Relaxed structures: amorphous Ti52Hf36Al12 oxide

A learned potential made each cell by melting and quenching, and DFT then relaxed it at 0 K.

A cell of the glass, with its volume free (Al4Hf12O66Ti18), relaxed in r2SCAN+rVV10:
100
Lattice="10.5889 0 0 0 10.5889 0 0 0 10.5889" pbc="T T T"
O 6.481 5.399 0.045
Hf 10.152 5.056 0.149
O 2.705 1.322 0.248
Hf 0.767 1.557 0.206
Hf 10.324 8.337 0.152
O 8.967 6.816 0.337
O 0.882 3.54 0.421
Ti 6.31 9.385 0.509
O 9.041 1.932 0.582
O 3.174 4.966 0.607
O 3.459 8.111 0.581
O 8.03 9.854 0.594
O 5.121 3.006 0.949
O 10.564 10.4 1.006
Ti 7.105 3.094 1.253
O 8.465 4.416 1.276
Al 7.641 6.12 1.282
O 6.706 7.723 1.442
Hf 4.148 1.184 1.579
Ti 8.693 0.545 1.722
O 0.652 5.618 1.953
O 5.238 9.886 2.118
O 7.114 1.438 2.205
Hf 1.974 4.015 2.154
O 0.164 8.361 2.179
Ti 3.672 8.627 2.24
O 0.856 1.808 2.399
O 2.755 10.276 2.446
O 3.342 2.66 2.739
O 6.358 4.098 2.84
O 8.032 6.224 3.027
Al 0.747 6.956 3.041
Hf 0.801 10.226 2.953
O 4.822 7.387 3.08
O 7.806 9.622 3.212
O 2.387 7.615 3.307
O 9.586 0.648 3.455
O 3.397 5.007 3.541
Hf 6.777 7.813 3.521
Ti 6.299 0.202 3.801
O 5.095 1.486 3.814
O 0.901 3.882 3.864
Ti 10.542 2.457 4.062
Ti 7.508 4.739 4.131
Al 3.64 6.616 4.115
Hf 4.499 3.444 4.303
O 8.771 3.266 4.408
O 0.247 6.475 4.609
O 0.106 9.334 4.634
O 5.628 9.333 4.658
O 6.384 6.214 4.886
Ti 9.001 9.754 4.918
O 8.206 8.052 5.122
O 7.495 0.734 5.217
O 6.382 3.581 5.262
O 0.769 1.547 5.418
O 3.112 10.142 5.354
O 3.305 2.53 5.683
O 3.951 7.291 5.694
Ti 7.701 2.409 5.926
O 8.648 5.474 5.994
O 3.955 4.766 6.119
Ti 10.478 5.918 6.186
Ti 2.742 0.928 6.392
Ti 7.442 6.823 6.385
O 0.921 4.442 6.477
Hf 4.514 9.161 6.453
O 9.16 9.801 6.826
O 9.293 2.255 6.938
O 6.453 8.715 6.961
Ti 2.508 3.895 7.098
O 0.352 7.406 7.189
O 1.211 10.511 7.22
Al 0.309 1.528 7.258
Ti 4.165 6.195 7.261
O 4.339 0.463 7.46
O 6.034 5.969 7.452
O 6.858 2.511 7.563
O 1.883 2.3 7.754
Ti 0.241 9.083 7.83
O 3.6 8.073 7.955
O 2.607 5.529 8.135
Ti 7.767 9.337 8.132
O 8.037 7.112 8.157
O 7.29 0.361 8.67
Hf 5.466 1.617 8.837
Hf 8.59 2.372 8.941
O 4.329 3.325 8.897
O 10.386 1.331 9.011
O 9.407 9.073 9.122
O 9.353 4.159 9.153
Ti 6.499 6.615 9.184
O 4.594 6.233 9.335
O 1.304 8.856 9.421
O 6.335 8.444 9.525
Hf 2.644 7.186 9.554
O 6.9 2.693 10.028
O 0.777 6.592 10.131
Ti 4.623 4.431 10.366
O 5.304 0.402 10.486

A cell of the glass, with its volume free (Al4Hf12O64Ti17), relaxed in r2SCAN+rVV10:
97
Lattice="10.4365 0 0 0 10.4365 0 0 0 10.4365" pbc="T T T"
O 6.23 6.668 0.035
Ti 9.574 4.305 0.172
Hf 5.785 4.63 0.157
O 9.943 6.219 0.208
O 5.966 9.083 0.204
O 2.706 6.765 0.416
Ti 7.992 6.895 0.367
O 0.469 0.055 0.57
Al 2.267 10.154 0.855
Hf 7.259 10.361 0.886
Hf 4.64 7.608 1.024
Ti 2.601 3.201 1.279
O 8.526 8.68 1.463
O 3.747 9.437 1.645
O 2.286 1.34 1.716
O 6.483 3.414 1.663
O 4.898 5.621 1.749
O 1.213 8.69 1.809
O 9.284 3.646 1.863
O 1.718 4.798 1.931
O 8.976 0.759 2.014
Ti 1.755 6.843 1.998
O 7.887 6.292 2.199
Ti 10.059 9.564 2.203
O 6.166 0.51 2.474
O 3.768 3.209 2.656
O 5.915 8.271 2.723
O 3.27 7.049 2.895
Al 4.872 9.771 3.031
Hf 7.746 4.524 3.147
Hf 5.547 2.353 3.188
O 0.387 6.433 3.235
Hf 9.635 2.077 3.408
Al 4.33 5.529 3.438
O 0.608 0.367 3.613
O 4.023 0.889 3.626
O 1.137 2.852 3.602
Ti 2.202 1.38 3.691
Hf 7.647 7.744 3.664
O 7.653 2.546 3.825
Ti 0.967 4.845 3.813
O 5.772 4.341 3.989
O 9.343 8.905 3.952
O 9.575 4.154 4.271
O 2.881 4.879 4.343
O 7.756 5.919 4.712
O 4.755 9.431 4.816
O 4.987 6.437 4.895
O 9.108 1.219 5.214
O 5.82 1.74 5.217
O 7.024 8.322 5.463
Ti 9.933 9.988 5.513
O 2.683 1.303 5.625
Al 7.533 2.099 5.688
O 0.922 5.415 5.68
Ti 4.418 0.653 5.775
Ti 6.099 5.151 5.882
Ti 2.79 5.321 6.147
O 7.566 3.857 6.243
Hf 9.397 4.866 6.252
Hf 5.006 8.038 6.254
O 1.028 9.921 6.344
O 4.454 4.267 6.591
O 10.426 3.149 6.704
O 3.299 6.933 6.807
O 8.926 9.45 6.899
O 9.148 6.758 6.967
O 6.327 6.467 7.071
O 3.763 9.563 7.086
Ti 7.775 8.144 7.25
O 7.432 1.38 7.3
O 4.506 1.283 7.637
Hf 2.247 0.497 7.653
O 6.186 9.019 7.746
O 2.199 4.819 7.902
O 2.518 2.5 8.068
Ti 0.847 3.332 8.226
Ti 4.146 3.495 8.344
O 0.437 1.228 8.416
O 10.064 4.899 8.442
O 1.103 7.555 8.614
Ti 9.995 6.767 8.724
Ti 7.272 1.943 8.912
O 5.996 3.354 8.874
Hf 2.915 6.647 8.871
Hf 4.896 9.968 9.022
O 4.409 5.253 9.105
O 8.424 7.765 9.157
O 4.179 8.062 9.361
O 8.822 2.823 9.582
O 2.868 10.395 9.582
O 8.455 0.414 9.738
O 6.036 1.003 9.982
Ti 10.047 1.298 9.976
O 0.722 3.106 10.288
O 7.843 4.992 10.312
O 3.798 3.297 10.395

A cell of the glass, with its volume free (Al4Hf12O64Ti17), relaxed in r2SCAN+rVV10:
97
Lattice="10.4146 0 0 0 10.4146 0 0 0 10.4146" pbc="T T T"
O 8.481 3.478 0.055
O 4.962 3.852 0.092
O 0.444 6.949 0.12
O 0.963 4.006 0.197
O 5.56 9.11 0.344
Ti 2.025 7.516 0.5
O 5.188 1.406 0.573
O 2.99 5.996 0.722
O 8.51 6.103 0.654
O 5.782 6.358 0.774
Hf 7.136 7.721 0.932
O 8.185 0.854 1.152
O 0.749 1.66 1.394
Ti 1.49 10.345 1.506
O 2.962 3.3 1.63
Ti 8.282 2.663 1.731
O 6.755 3.651 1.912
Ti 4.996 10.185 1.866
O 3.304 0.359 1.951
Hf 4.874 2.785 2.031
Ti 1.133 3.256 2.13
O 1.748 8.557 2.087
O 9.625 3.831 2.354
Ti 9.08 5.815 2.55
O 6.981 9.018 2.549
O 10.201 9.963 2.546
O 7.4 6.554 2.748
O 9.904 7.351 2.745
O 5.755 1.087 3.023
O 1.22 5.101 3.068
O 4.596 8.889 3.304
Hf 8.345 10.36 3.281
O 8.476 1.946 3.557
O 5.035 5.628 3.765
Ti 0.502 8.551 3.76
O 1.057 2.54 3.857
Hf 5.954 7.44 3.861
O 4.272 2.934 4.049
O 2.218 7.511 4.169
O 8.938 5.153 4.358
O 1.724 10.109 4.465
Ti 1.445 5.884 4.608
Hf 9.606 3.184 4.773
O 9.374 9.369 4.777
Ti 4.651 4.515 5.032
Hf 3.375 8.975 4.986
O 7.156 0.134 5.12
Al 1.574 1.351 5.065
Hf 5.62 1.476 5.142
O 6.284 3.451 5.222
O 0.102 7.089 5.199
O 7.423 7.522 5.198
Al 8.902 6.469 5.629
O 4.016 0.368 5.704
O 2.948 5.293 5.721
O 4.862 7.634 5.687
O 0.022 1.573 5.844
O 0.557 4.494 5.819
O 2.632 2.439 6.164
Ti 8.269 9.417 6.341
O 8.472 2.899 6.479
O 7.835 5.392 6.636
O 2.576 8.313 6.747
O 5.261 5.316 6.822
Ti 7.017 3.805 6.908
Ti 1.859 3.927 6.943
Hf 6.598 7.008 7.145
O 8.724 7.618 7.145
O 5.313 1.974 7.165
Al 3.456 1.263 7.374
Hf 3.57 6.711 7.433
O 6.66 9.12 7.362
O 9.057 0.003 7.571
O 1.708 0.475 7.57
Al 0.027 1.243 7.601
O 0.756 2.936 8.009
O 2.616 5.069 8.279
O 0.28 8.433 8.345
O 5.073 7.582 8.425
Ti 1.829 9.151 8.396
O 4.098 10.329 8.464
O 9.79 5.144 8.613
O 6.595 3.577 8.741
O 3.513 2.502 8.843
Ti 5.527 9.401 8.853
O 7.303 6.457 9.028
O 6.712 0.661 9.128
Hf 9.387 7.057 9.14
O 2.736 7.649 9.133
Ti 5.315 2.216 9.219
O 9.694 1.547 9.272
Ti 10.067 3.597 9.43
Ti 8.385 0.299 9.711
O 8.389 8.841 10.026
Hf 2.961 4.306 10.202
O 1.662 9.711 10.261
Hf 6.842 4.895 10.36

A cell of the glass, with its volume free (Al4Hf12O66Ti18), relaxed in r2SCAN+rVV10:
100
Lattice="10.4044 0 0 0 10.4044 0 0 0 10.4044" pbc="T T T"
O 9.368 5.403 0.109
O 4.754 6.435 0.079
Al 3.637 7.86 0.065
Ti 8.301 3.615 0.157
Ti 1.797 0.545 0.266
O 1.476 5.004 0.322
Hf 9.527 9.238 0.334
O 4.151 3.715 0.44
O 6.832 5.026 0.528
O 1.441 2.278 0.779
Ti 7.924 6.503 1.111
O 0.059 7.441 1.063
O 3.603 0.533 1.202
Hf 6.36 9.708 1.199
O 8.215 0.324 1.323
O 7.88 8.334 1.327
O 0.76 9.962 1.409
O 7.105 2.971 1.541
O 9.756 3.468 1.507
Ti 0.126 5.27 1.826
O 3.226 8.025 1.784
Hf 5.364 4.494 1.89
Ti 7.586 1.576 2.544
O 6.396 6.411 2.468
O 5.829 0.834 2.553
O 8.835 5.685 2.593
Hf 1.42 8.326 2.605
Al 3.826 1.38 2.743
Ti 0.542 2.43 2.724
O 3.958 5.703 2.673
O 1.361 4.061 2.775
O 5.459 8.941 2.948
O 4.163 3.119 3.034
O 2.017 1.289 3.148
O 1.168 6.404 3.117
O 9.252 1.736 3.322
Ti 4.841 7.283 3.321
O 10.089 8.903 3.442
O 6.224 4.196 3.759
Hf 2.548 5.143 4.004
O 7.743 9.753 4.062
Hf 7.558 5.677 4.3
O 2.149 9.288 4.296
O 4.265 1.218 4.539
O 6.934 1.849 4.569
Hf 5.936 10.341 4.62
O 0.589 2.577 4.706
Ti 5.16 3.014 4.801
O 3.403 6.973 4.789
O 5.97 6.966 4.821
O 9.116 6.958 4.904
Ti 9.165 9.079 4.876
Hf 1.6 0.739 5.125
O 8.671 4.158 5.123
Hf 9.016 2.183 5.357
O 3.974 4.501 5.364
O 10.057 0.314 5.56
O 1.116 5.178 5.567
O 4.556 9.224 5.579
Al 2.823 8.455 5.756
O 6.623 5.016 6.206
Ti 10.265 6.522 6.289
O 2.258 2.214 6.429
Hf 4.826 6.133 6.384
O 1.206 7.753 6.499
O 5.046 2.582 6.691
O 6.691 10.066 6.669
O 9.14 8.536 6.753
O 2.271 10.019 6.786
Ti 1.204 3.868 6.915
O 7.772 2.262 7.042
O 9.988 3.256 7.14
Ti 7.987 4.248 7.164
O 3.743 7.782 7.288
Ti 5.177 9.114 7.314
O 8.768 6.078 7.39
Ti 3.614 2.098 7.616
O 6.263 7.5 7.634
O 0.709 5.455 7.998
O 4.777 0.375 8.115
O 4.831 5.229 8.117
Ti 8.15 7.873 8.077
O 2.61 3.713 8.287
Hf 1.445 8.925 8.302
Hf 7.176 0.95 8.519
O 7.323 4.285 8.811
O 10.05 7.921 9.031
O 8.044 9.624 9.143
Ti 5.987 5.884 9.307
O 3.135 1.661 9.432
O 0.456 10.37 9.379
O 2.142 7.299 9.499
O 8.454 2.123 9.643
Ti 0.59 6.27 9.605
O 7.561 6.992 9.686
O 2.843 9.572 9.67
Al 4.338 0.291 9.906
O 6.02 0.918 10.205
Ti 2.569 3.492 10.175
O 5.099 8.971 10.21

A cell of the glass, with its volume free (Al4Hf12O64Ti17), relaxed in r2SCAN+rVV10:
97
Lattice="10.4647 0 0 0 10.4647 0 0 0 10.4647" pbc="T T T"
O 3.802 2.138 0.045
Ti 0.097 5.052 0.045
Al 5.9 1.807 0.082
O 0.49 1.105 0.441
O 3.549 9.752 0.38
Al 9.23 0.666 0.687
Ti 3.116 3.683 0.738
O 6.863 4.951 0.909
O 1.095 8.892 0.911
O 6.356 8.298 0.988
O 9.648 3.978 1.449
Hf 5.423 6.376 1.468
O 1.039 5.997 1.613
O 8.537 9.791 1.716
O 2.529 0.854 1.803
O 5.821 2.061 1.841
O 8.81 6.603 1.791
O 4.185 4.845 1.851
O 3.7 7.425 1.893
Ti 8.258 4.781 2.194
O 2.104 3.588 2.25
Ti 7.809 8.202 2.271
Hf 2.613 9.255 2.263
O 9.293 1.486 2.401
Hf 0.922 1.871 2.466
Ti 10.373 6.672 3.015
Hf 2.717 5.786 3.072
O 6.495 6.887 3.074
Ti 8.146 0.378 3.437
O 7.009 3.993 3.396
O 1.085 10.423 3.445
O 1.484 7.919 3.494
Ti 5.728 2.546 3.554
O 6.986 9.268 3.57
O 9.422 8.156 3.662
O 4.168 9.464 3.831
O 9.105 5.303 3.867
O 1.026 5.676 4.209
Ti 5.462 8.14 4.239
O 6.822 1.31 4.342
O 1.196 2.569 4.319
O 4.155 1.913 4.369
O 4.123 6.776 4.392
O 3.279 4.433 4.544
Ti 0.304 9.238 4.515
O 9.215 0.132 4.88
O 8.976 2.914 4.953
Hf 0.143 4.125 5.088
Al 2.775 2.851 5.322
Hf 7.637 4.548 5.349
O 5.74 3.76 5.443
Hf 4.375 0.188 5.608
O 6.504 6.36 5.678
Hf 4.509 5.378 5.853
O 5.774 8.905 5.85
O 2.594 1.175 6.051
O 1.013 9.374 6.162
Ti 8.751 1.564 6.254
O 9.38 5.112 6.424
O 1.441 3.741 6.488
O 8.829 7.954 6.65
O 3.774 3.483 6.942
Ti 7.145 7.772 6.916
O 5.348 1.265 6.969
O 10.336 1.403 7.044
O 7.545 3.155 6.982
O 3.43 9.478 6.961
O 3.232 6.39 7.132
Ti 1.454 0.468 7.282
Ti 5.637 2.949 7.344
O 7.813 0.455 7.37
Ti 2.461 8.121 7.623
O 5.452 5.131 7.786
Hf 9.643 6.33 7.989
O 0.721 7.712 8.057
O 7.61 6.465 8.196
Hf 2.135 3.721 8.351
O 6.591 8.789 8.496
O 2.09 1.694 8.629
O 0.764 5.177 8.659
Al 4.186 6.086 8.722
O 1.657 9.797 8.9
Ti 7.555 10.372 9.009
O 3.539 7.754 9.1
O 6.022 3.078 9.267
Hf 6.944 4.937 9.346
O 8.94 4.753 9.473
O 3.426 4.776 9.58
O 5.732 0.237 9.736
O 9.256 9.794 9.696
Ti 0.282 8.636 9.816
O 5.496 6.518 9.894
O 10.007 6.974 10.032
Hf 5.102 8.805 9.959
Ti 2.319 0.694 10.336
O 7.788 1.334 10.334
O 1.387 3.616 10.364

A cell of the glass, with its volume free (Al4Hf12O64Ti17), relaxed in r2SCAN+rVV10:
97
Lattice="10.4327 0 0 0 10.4327 0 0 0 10.4327" pbc="T T T"
Al 2.187 9.962 0
O 8.032 2.339 0.054
O 3.123 3.99 0.12
O 5.295 2.223 0.202
O 0.638 2.988 0.16
O 3.247 8.529 0.491
Hf 5.141 8.846 0.749
Al 1.891 7.278 1.031
O 0.899 8.852 0.962
O 2.546 0.985 1.104
O 5.275 4.87 1.221
O 0.345 5.94 1.31
Hf 6.645 1.313 1.395
O 8.027 5.684 1.494
O 10.096 1.174 1.634
Al 3.541 4.683 1.706
Ti 9.73 9.526 1.819
O 2.902 6.24 1.942
O 5.022 0.014 1.967
O 5.891 7.72 2.193
O 7.688 9.927 2.223
O 9.484 7.929 2.533
O 7.999 2.254 2.633
Hf 3.643 1.42 2.656
O 2.904 3.363 2.695
Hf 6.316 5.788 2.706
O 5.568 2.301 2.949
Hf 9.501 5.908 2.933
O 10.319 3.849 3.011
Ti 9.772 2.128 3.24
Ti 7.092 8.722 3.53
O 10.329 10.264 3.503
O 7.617 7.007 3.842
O 4.79 5.318 3.927
O 7.738 4.651 3.964
O 2.951 0.211 4.131
O 0.885 5.948 4.058
Ti 6.983 2.581 4.247
Hf 1.647 3.955 4.312
O 0.965 1.992 4.462
O 2.856 7.871 4.67
O 5.674 9.046 4.71
Ti 1.043 0.09 4.826
O 8.862 2.357 4.912
O 6.685 1.029 5.047
O 8.153 9.329 5.064
O 3.393 3.324 5.221
O 0.281 8.385 5.297
Ti 1.557 6.974 5.407
Ti 4.542 4.6 5.545
O 6.16 3.62 5.601
Hf 3.869 9.347 5.566
Ti 7.592 5.084 5.848
O 0.636 4.174 5.977
O 8.868 6.43 6.051
Ti 9.103 8.208 6.146
O 10.268 0.502 6.246
O 2.931 5.68 6.222
Ti 6.721 10.133 6.227
O 2.103 9.897 6.429
Hf 10.106 2.612 6.547
O 6.055 5.894 6.526
O 4.956 0.143 6.846
O 8.473 3.969 7.014
O 4.28 8.031 7.183
O 7.14 8.286 7.255
O 0.996 6.871 7.356
O 1.47 1.861 7.581
Ti 0.963 0.095 7.72
O 7.293 0.351 7.847
O 9.679 9.018 7.82
Ti 5.568 7.116 7.874
Ti 2.477 5.749 8.06
O 4.02 2.807 8.408
O 6.418 2.866 8.415
O 9.454 2.184 8.463
O 1.619 4.293 8.566
O 4.289 5.75 8.646
Hf 5.257 1.132 8.658
Ti 8.057 3.428 8.836
Ti 0.351 7.757 8.844
O 1.606 8.998 8.859
Hf 7.76 9.149 9.075
O 3.463 0.422 9.295
O 6.963 5.085 9.386
Hf 2.366 2.293 9.495
O 0.918 0.664 9.628
O 9.459 4.816 9.587
O 6.158 7.838 9.619
Hf 5.118 4.08 9.693
O 8.957 7.469 9.675
O 1.621 6.55 9.759
O 6.279 10.296 10.138
Al 8.246 5.96 10.217
Ti 9.725 1.47 10.303
Ti 0.694 4.751 10.303
O 9.034 10.113 10.378
